Relaxed structures: PdS2 on MoSSe

In the stack, the two sheets are strained by up to about 3% to share a cell.

The stack (Mo23Pd14S51Se23), relaxed in r2SCAN+rVV10:
111
Lattice="11.9123 0 0 -2.4897 17.56 0 0 0 21.8242" pbc="T T F"
S 1.823 0.506 6.997
S 10.521 1.272 7.001
S 7.304 2.033 7.001
S 4.09 2.796 7.005
S 0.873 3.559 7.004
S 9.569 4.319 7.006
S 6.351 5.078 7.002
S 3.139 5.846 7.002
S -0.079 6.611 6.997
S 8.623 7.377 6.995
S 5.405 8.142 6.993
S 2.19 8.906 6.998
S -1.029 9.671 7
S 7.67 10.433 7.002
S 4.453 11.193 7.004
S 1.238 11.954 7.004
S 9.931 12.719 7.005
S 6.718 13.485 7.003
S 3.505 14.248 7.001
S 0.288 15.008 6.998
S 8.983 15.771 6.999
S 5.767 16.537 6.999
S 2.554 17.302 6.999
Mo -0.001 0.006 8.518
Mo 8.699 0.771 8.519
Mo 5.482 1.534 8.525
Mo 2.268 2.3 8.524
Mo 10.964 3.061 8.53
Mo 7.749 3.824 8.528
Mo 4.531 4.588 8.531
Mo 1.317 5.355 8.523
Mo 10.012 6.115 8.522
Mo 6.797 6.876 8.508
Mo 3.584 7.64 8.515
Mo 0.366 8.409 8.513
Mo 9.064 9.172 8.521
Mo 5.848 9.935 8.52
Mo 2.633 10.696 8.527
Mo -0.585 11.461 8.528
Mo 8.112 12.226 8.529
Mo 4.896 12.988 8.525
Mo 1.687 13.748 8.522
Mo -1.535 14.513 8.523
Mo 7.164 15.282 8.521
Mo 3.945 16.043 8.522
Mo 0.732 16.806 8.515
Se 1.816 0.499 10.201
Se 10.516 1.263 10.22
Se 7.305 2.025 10.212
Se 4.089 2.793 10.226
Se 0.878 3.563 10.219
Se 9.571 4.323 10.23
Se 6.357 5.09 10.221
Se 3.135 5.855 10.223
Se -0.08 6.625 10.206
Se 8.609 7.375 10.2
Se 5.412 8.135 10.196
Se 2.191 8.893 10.206
Se -1.023 9.661 10.218
Se 7.666 10.427 10.22
Se 4.455 11.193 10.228
Se 1.238 11.957 10.223
Se 9.935 12.725 10.227
Se 6.716 13.497 10.213
Se 3.508 14.254 10.219
Se 0.298 15.011 10.201
Se 8.988 15.777 10.222
Se 5.767 16.54 10.213
Se 2.547 17.3 10.222
S 2.488 0.633 13.538
S -0.137 2.375 13.537
S 7.234 3.144 13.52
S 4.613 4.883 13.53
S 0.069 5.634 13.54
S 4.808 8.155 13.546
S 2.197 9.907 13.543
S 9.566 10.662 13.526
S 6.949 12.4 13.547
S 2.397 13.17 13.523
S -0.229 14.92 13.55
S 7.154 15.673 13.52
S 4.533 17.426 13.525
S 9.373 7.391 13.559
Pd 0.308 0.168 14.164
Pd 8.644 1.423 14.16
Pd 5.061 2.677 14.162
Pd 1.485 3.929 14.172
Pd 9.808 5.18 14.17
Pd 6.231 6.441 14.165
Pd 2.64 7.692 14.168
Pd -0.928 8.95 14.171
Pd 7.393 10.197 14.17
Pd 3.818 11.46 14.164
Pd 0.228 12.711 14.167
Pd 8.566 13.965 14.167
Pd 4.982 15.218 14.158
Pd 1.404 16.474 14.165
S 5.508 0.472 14.816
S 2.898 2.227 14.845
S 10.253 2.978 14.82
S 7.639 4.735 14.835
S 3.093 5.49 14.817
S 0.477 7.241 14.833
S 7.838 7.998 14.823
S 5.227 9.754 14.844
S 0.679 10.513 14.826
S 9.976 12.258 14.832
S 5.426 13.019 14.82
S 2.815 14.768 14.826
S -1.743 15.528 14.835
S 7.564 17.274 14.823
